Relaxed surfaces of Ga3Ni20B6 (Fm-3m)

Miller indices refer to the conventional cell with roughly a = 10.4 Å. A slab's termination, or an adsorbate's site, needn't be the most stable one. Unless it was free, the lattice is the bulk crystal's, which may come from another functional.

A (111) slab (12 B, 6 Ga and 40 Ni atoms), relaxed in RPBE with the first 41 atoms held:
58
Lattice="7.4984 0 0 -3.7492 6.4938 0 0 0 25.3189" pbc="T T F"
Ga 3.749 2.165 5.428
Ni -1.246 2.18 5.845
Ni 1.246 2.18 5.845
Ni -2.485 4.325 5.845
Ni 2.485 4.325 5.845
Ni -1.238 6.483 5.845
Ni 1.238 6.483 5.845
Ga 0 0 6.464
Ni 0 4.329 6.63
B -1.662 3.37 7.443
B 1.662 3.37 7.443
B 0 6.249 7.443
Ni 2.508 1.448 7.837
Ni 4.991 1.448 7.837
Ni 3.749 3.598 7.837
Ni 0 2.205 8.079
Ni -1.84 5.391 8.079
Ni 1.84 5.391 8.079
Ni -1.76 3.313 9.52
Ni 1.76 3.313 9.52
Ni 0 6.361 9.52
Ni 1.264 0.73 9.798
Ni 6.234 0.73 9.798
Ni 3.749 5.034 9.798
B 0 2.388 10.174
B -1.681 5.3 10.174
B 1.681 5.3 10.174
Ga 3.749 2.165 10.332
Ni 0 4.329 10.956
Ga 0 0 11.862
Ni 2.529 0 11.862
Ni 4.97 0 11.862
Ni -1.264 2.19 11.862
Ni 1.264 2.19 11.862
Ni -2.485 4.304 11.862
Ni 2.485 4.304 11.862
Ni 3.749 2.165 12.768
Ga 0 4.329 13.393
B 2.068 1.194 13.551
B 5.43 1.194 13.551
B 3.749 4.106 13.551
Ni 0 1.496 13.935
Ni -2.454 5.746 13.935
Ni 2.454 5.746 13.935
Ni 3.749 0.118 14.205
Ni 1.976 3.188 14.205
Ni 5.522 3.188 14.205
Ni 2.001 1.155 15.634
Ni 5.498 1.155 15.634
Ni 3.749 4.183 15.634
Ni 0 2.877 16.029
Ni -1.258 5.055 16.029
Ni 1.258 5.055 16.029
Ga 0 0 16.156
B 3.749 0.234 16.253
B 2.077 3.13 16.253
B 5.422 3.13 16.253
Ni 3.749 2.165 16.984

A (111) slab with CO2H added as an adsorbate (12 B, 1 C, 6 Ga, 1 H, 40 Ni and 2 O atoms), relaxed in RPBE with the first 40 atoms held:
62
Lattice="7.4984 0 0 -3.7492 6.4938 0 0 0 25.3189" pbc="T T F"
Ni 3.749 2.165 5.841
B 3.749 0.233 6.571
B 2.076 3.13 6.571
B 5.422 3.13 6.571
Ga 0 0 6.652
Ni 0 2.875 6.804
Ni -1.26 5.057 6.804
Ni 1.26 5.057 6.804
Ni 2 1.154 7.186
Ni 5.499 1.154 7.186
Ni 3.749 4.185 7.186
Ni 3.749 0.116 8.617
Ni 1.975 3.189 8.617
Ni 5.523 3.189 8.617
Ni 0 1.46 8.892
Ni -2.485 5.764 8.892
Ni 2.485 5.764 8.892
B 2.068 1.194 9.268
B 5.43 1.194 9.268
B 3.749 4.106 9.268
Ga 0 4.329 9.426
Ni 3.749 2.165 10.051
Ga 0 0 10.956
Ni 2.529 0 10.956
Ni 4.97 0 10.956
Ni -1.264 2.19 10.956
Ni 1.264 2.19 10.956
Ni -2.485 4.304 10.956
Ni 2.485 4.304 10.956
Ni 0 4.329 11.862
Ga 3.749 2.165 12.487
B 0 2.388 12.645
B -1.681 5.3 12.645
B 1.681 5.3 12.645
Ni 1.264 0.73 13.021
Ni 6.234 0.73 13.021
Ni 3.749 5.034 13.021
Ni -1.76 3.313 13.299
Ni 1.76 3.313 13.299
Ni 0 6.361 13.299
Ni 0.003 2.222 14.728
Ni -1.82 5.388 14.73
Ni 1.836 5.385 14.761
Ni 5 1.424 15.02
Ni 2.51 1.453 14.972
Ni 3.729 3.611 14.997
B -1.669 3.379 15.369
B 1.658 3.376 15.365
B 0.018 6.255 15.392
Ga 0.002 0.01 16.122
Ni -0.005 4.331 16.155
Ni 2.475 0.004 16.943
Ni -1.238 2.211 16.961
Ni 1.233 2.184 16.951
Ni -2.473 4.347 16.965
Ni 4.991 0.022 17.065
Ni 2.532 4.324 17.07
Ga 3.747 2.178 17.289
C 2.099 4.84 18.827
O 1.491 5.936 18.994
O 2.386 4.121 19.942
H 2.038 4.632 20.707

A (111) slab with CO2H added as an adsorbate (12 B, 1 C, 6 Ga, 1 H, 40 Ni and 2 O atoms), relaxed in RPBE with the first 41 atoms held:
62
Lattice="7.4984 0 0 -3.7492 6.4938 0 0 0 25.3189" pbc="T T F"
Ga 3.749 2.165 5.428
Ni -1.246 2.18 5.845
Ni 1.246 2.18 5.845
Ni -2.485 4.325 5.845
Ni 2.485 4.325 5.845
Ni -1.238 6.483 5.845
Ni 1.238 6.483 5.845
Ga 0 0 6.464
Ni 0 4.329 6.63
B -1.662 3.37 7.443
B 1.662 3.37 7.443
B 0 6.249 7.443
Ni 2.508 1.448 7.837
Ni 4.991 1.448 7.837
Ni 3.749 3.598 7.837
Ni 0 2.205 8.079
Ni -1.84 5.391 8.079
Ni 1.84 5.391 8.079
Ni -1.76 3.313 9.52
Ni 1.76 3.313 9.52
Ni 0 6.361 9.52
Ni 1.264 0.73 9.798
Ni 6.234 0.73 9.798
Ni 3.749 5.034 9.798
B 0 2.388 10.174
B -1.681 5.3 10.174
B 1.681 5.3 10.174
Ga 3.749 2.165 10.332
Ni 0 4.329 10.956
Ga 0 0 11.862
Ni 2.529 0 11.862
Ni 4.97 0 11.862
Ni -1.264 2.19 11.862
Ni 1.264 2.19 11.862
Ni -2.485 4.304 11.862
Ni 2.485 4.304 11.862
Ni 3.749 2.165 12.768
Ga 0 4.329 13.393
B 2.068 1.194 13.551
B 5.43 1.194 13.551
B 3.749 4.106 13.551
Ni 0 1.507 13.929
Ni -2.459 5.768 13.932
Ni 2.459 5.768 13.932
Ni 3.749 0.114 14.247
Ni 1.983 3.18 14.181
Ni 5.516 3.18 14.181
Ni 3.749 4.206 15.606
Ni 2.078 1.185 15.672
Ni 5.42 1.185 15.672
Ni -1.26 5.011 15.931
Ni 1.26 5.011 15.931
Ni 0 2.833 16.013
Ga 0 0.068 16.107
B 2.071 3.166 16.227
B 5.428 3.166 16.227
B 3.749 0.106 16.532
Ni 3.749 2.39 17.15
C 3.749 0.13 18.153
H 0 4.752 18.328
O 3.749 1.245 18.753
O 0 5.534 18.93

A (111) slab with CO2H added as an adsorbate (12 B, 1 C, 6 Ga, 1 H, 40 Ni and 2 O atoms), relaxed in RPBE with the first 40 atoms held:
62
Lattice="7.4984 0 0 -3.7492 6.4938 0 0 0 25.3189" pbc="T T F"
Ni 3.749 2.165 5.841
B 3.749 0.233 6.571
B 2.076 3.13 6.571
B 5.422 3.13 6.571
Ga 0 0 6.652
Ni 0 2.875 6.804
Ni -1.26 5.057 6.804
Ni 1.26 5.057 6.804
Ni 2 1.154 7.186
Ni 5.499 1.154 7.186
Ni 3.749 4.185 7.186
Ni 3.749 0.116 8.617
Ni 1.975 3.189 8.617
Ni 5.523 3.189 8.617
Ni 0 1.46 8.892
Ni -2.485 5.764 8.892
Ni 2.485 5.764 8.892
B 2.068 1.194 9.268
B 5.43 1.194 9.268
B 3.749 4.106 9.268
Ga 0 4.329 9.426
Ni 3.749 2.165 10.051
Ga 0 0 10.956
Ni 2.529 0 10.956
Ni 4.97 0 10.956
Ni -1.264 2.19 10.956
Ni 1.264 2.19 10.956
Ni -2.485 4.304 10.956
Ni 2.485 4.304 10.956
Ni 0 4.329 11.862
Ga 3.749 2.165 12.487
B 0 2.388 12.645
B -1.681 5.3 12.645
B 1.681 5.3 12.645
Ni 1.264 0.73 13.021
Ni 6.234 0.73 13.021
Ni 3.749 5.034 13.021
Ni -1.76 3.313 13.299
Ni 1.76 3.313 13.299
Ni 0 6.361 13.299
Ni -0.013 2.214 14.744
Ni -1.838 5.376 14.744
Ni 1.842 5.392 14.726
Ni 2.525 1.458 14.958
Ni 5.036 1.459 15.019
Ni 3.782 3.631 15.019
B -1.667 3.367 15.422
B 1.672 3.369 15.36
B 0.005 6.257 15.36
Ni 0.014 4.337 16.12
Ga 3.74 6.488 16.143
Ni 1.25 2.173 16.935
Ni -1.242 6.49 16.936
Ni 2.461 4.333 16.959
Ni 1.235 6.459 16.959
Ni -1.24 2.165 17.071
Ni -2.494 4.337 17.071
Ga 3.713 2.144 17.243
O -0.898 2.49 19.001
O -2.043 4.471 19.001
C -1.353 3.548 19.542
H -1.125 3.68 20.617

A (111) slab with CO2H added as an adsorbate (12 B, 1 C, 6 Ga, 1 H, 40 Ni and 2 O atoms), relaxed in RPBE with the first 40 atoms held:
62
Lattice="7.4984 0 0 -3.7492 6.4938 0 0 0 25.3189" pbc="T T F"
Ni 3.749 2.165 5.841
B 3.749 0.233 6.571
B 2.076 3.13 6.571
B 5.422 3.13 6.571
Ga 0 0 6.652
Ni 0 2.875 6.804
Ni -1.26 5.057 6.804
Ni 1.26 5.057 6.804
Ni 2 1.154 7.186
Ni 5.499 1.154 7.186
Ni 3.749 4.185 7.186
Ni 3.749 0.116 8.617
Ni 1.975 3.189 8.617
Ni 5.523 3.189 8.617
Ni 0 1.46 8.892
Ni -2.485 5.764 8.892
Ni 2.485 5.764 8.892
B 2.068 1.194 9.268
B 5.43 1.194 9.268
B 3.749 4.106 9.268
Ga 0 4.329 9.426
Ni 3.749 2.165 10.051
Ga 0 0 10.956
Ni 2.529 0 10.956
Ni 4.97 0 10.956
Ni -1.264 2.19 10.956
Ni 1.264 2.19 10.956
Ni -2.485 4.304 10.956
Ni 2.485 4.304 10.956
Ni 0 4.329 11.862
Ga 3.749 2.165 12.487
B 0 2.388 12.645
B -1.681 5.3 12.645
B 1.681 5.3 12.645
Ni 1.264 0.73 13.021
Ni 6.234 0.73 13.021
Ni 3.749 5.034 13.021
Ni -1.76 3.313 13.299
Ni 1.76 3.313 13.299
Ni 0 6.361 13.299
Ni 0 2.245 14.722
Ni -1.829 5.379 14.741
Ni 1.829 5.379 14.741
Ni 2.506 1.466 14.965
Ni 4.993 1.466 14.965
Ni 3.749 3.652 15.055
B -1.679 3.395 15.401
B 1.679 3.395 15.401
B 0 6.258 15.363
Ga 0 0.002 16.017
Ni 0 4.329 16.152
Ni -1.229 2.157 16.938
Ni 1.229 2.157 16.938
Ni -1.247 6.485 16.938
Ni 1.247 6.485 16.938
Ni -2.478 4.336 17.086
Ni 2.478 4.336 17.086
Ga 3.749 2.122 17.227
O -2.606 4.801 19.018
O 2.605 4.801 19.018
C 3.749 4.927 19.563
H 3.749 5.173 20.643
